Relaxed surfaces of SiSc3Te2 (P-3m1)

Miller indices refer to the conventional cell with roughly a = 4.0 Å, c = 10.3 Å. A slab's termination, or an adsorbate's site, needn't be the most stable one. Unless it was free, the lattice is the bulk crystal's, which may come from another functional.

A (01-12) slab (9 Sc, 3 Si and 6 Te atoms), relaxed in RPBE:
18
Lattice="4.085 0 0 0 12.4907 0 0 0 21.1102" pbc="T T F"
Te 2.042 2.118 7.436
Te 2.042 6.369 7.427
Si 2.042 10.499 7.635
Sc 0 8.749 7.727
Sc 0 4.234 7.786
Sc 0 12.311 7.916
Te 0 8.385 10.544
Sc 2.042 10.686 10.469
Si 0 0 10.555
Sc 2.042 1.804 10.642
Te 0 4.105 10.566
Sc 2.042 6.245 10.555
Sc 0 0.18 13.195
Sc 0 8.257 13.325
Sc 0 3.742 13.384
Si 2.042 1.992 13.475
Te 2.042 6.122 13.683
Te 2.042 10.372 13.674

A (01-12) slab with N added as an adsorbate (1 N, 18 Sc, 6 Si and 12 Te atoms), relaxed in RPBE with the first 22 atoms held:
37
Lattice="8.17 0 0 0 12.4907 0 0 0 21.1102" pbc="T T F"
Te 2.042 2.118 6.186
Te 6.127 2.118 6.186
Te 2.042 6.369 6.177
Te 6.127 6.369 6.177
Si 2.042 10.499 6.385
Si 6.127 10.499 6.385
Sc 0 4.234 6.536
Sc 4.085 4.234 6.536
Sc 0 8.749 6.477
Sc 4.085 8.749 6.477
Sc 0 12.311 6.666
Sc 4.085 12.311 6.666
Sc 2.042 10.686 9.219
Sc 6.127 10.686 9.219
Si 0 0 9.305
Si 4.085 0 9.305
Te 0 4.105 9.316
Te 4.085 4.105 9.316
Sc 2.042 6.245 9.305
Sc 6.127 6.245 9.305
Te 0 8.385 9.294
Te 4.085 8.385 9.294
Sc 2.043 1.793 9.286
Sc 6.128 1.8 9.398
Sc 4.24 0.124 11.937
Sc 8.016 0.124 11.937
Sc 4.106 8.333 12.075
Sc 8.149 8.334 12.074
Si 2.043 1.678 12.171
Si 6.128 2.028 12.227
Sc 0.234 3.668 12.271
Sc 3.852 3.668 12.271
Te 6.128 6.15 12.382
Te 2.042 6.348 12.356
Te 2.043 10.42 12.386
Te 6.128 10.364 12.551
N 2.043 3.248 13.033

A (01-12) slab with N added as an adsorbate (1 N, 18 Sc, 6 Si and 12 Te atoms), relaxed in RPBE with the first 22 atoms held:
37
Lattice="8.17 0 0 0 12.4907 0 0 0 21.1102" pbc="T T F"
Te 2.042 2.118 6.186
Te 6.127 2.118 6.186
Te 2.042 6.369 6.177
Te 6.127 6.369 6.177
Si 2.042 10.499 6.385
Si 6.127 10.499 6.385
Sc 0 4.234 6.536
Sc 4.085 4.234 6.536
Sc 0 8.749 6.477
Sc 4.085 8.749 6.477
Sc 0 12.311 6.666
Sc 4.085 12.311 6.666
Sc 2.042 10.686 9.219
Sc 6.127 10.686 9.219
Si 0 0 9.305
Si 4.085 0 9.305
Te 0 4.105 9.316
Te 4.085 4.105 9.316
Sc 2.042 6.245 9.305
Sc 6.127 6.245 9.305
Te 0 8.385 9.294
Te 4.085 8.385 9.294
Sc 6.127 1.806 9.408
Sc 2.042 1.771 9.705
N 2.042 0.89 11.67
Sc 0.115 0.286 11.959
Sc 3.97 0.286 11.959
Sc 0.001 8.304 12.084
Sc 4.083 8.304 12.084
Si 6.127 2.055 12.21
Sc 4.26 3.933 12.155
Sc 7.995 3.933 12.155
Te 2.042 6.181 12.433
Te 6.127 10.415 12.433
Si 2.042 2.469 12.543
Te 6.127 6.243 12.497
Te 2.042 10.29 12.554

A (01-12) slab with N added as an adsorbate (1 N, 18 Sc, 6 Si and 12 Te atoms), relaxed in RPBE with the first 22 atoms held:
37
Lattice="8.17 0 0 0 12.4907 0 0 0 21.1102" pbc="T T F"
Te 2.042 2.118 6.186
Te 6.127 2.118 6.186
Te 2.042 6.369 6.177
Te 6.127 6.369 6.177
Si 2.042 10.499 6.385
Si 6.127 10.499 6.385
Sc 0 4.234 6.536
Sc 4.085 4.234 6.536
Sc 0 8.749 6.477
Sc 4.085 8.749 6.477
Sc 0 12.311 6.666
Sc 4.085 12.311 6.666
Sc 2.042 10.686 9.219
Sc 6.127 10.686 9.219
Si 0 0 9.305
Si 4.085 0 9.305
Te 0 4.105 9.316
Te 4.085 4.105 9.316
Sc 2.042 6.245 9.305
Sc 6.127 6.245 9.305
Te 0 8.385 9.294
Te 4.085 8.385 9.294
Sc 2.042 1.815 9.354
Sc 6.127 1.769 9.357
N 2.042 6.742 11.388
Sc 0.413 7.734 11.947
Sc 3.672 7.734 11.947
Sc 4.171 12.347 11.942
Sc 8.084 12.347 11.942
Si 2.042 1.652 12.188
Si 6.127 1.707 12.198
Sc 4.191 3.457 12.152
Sc 8.064 3.457 12.152
Te 6.127 10.11 12.307
Te 6.127 5.933 12.428
Te 2.042 10.137 12.478
Te 2.042 3.498 14.094
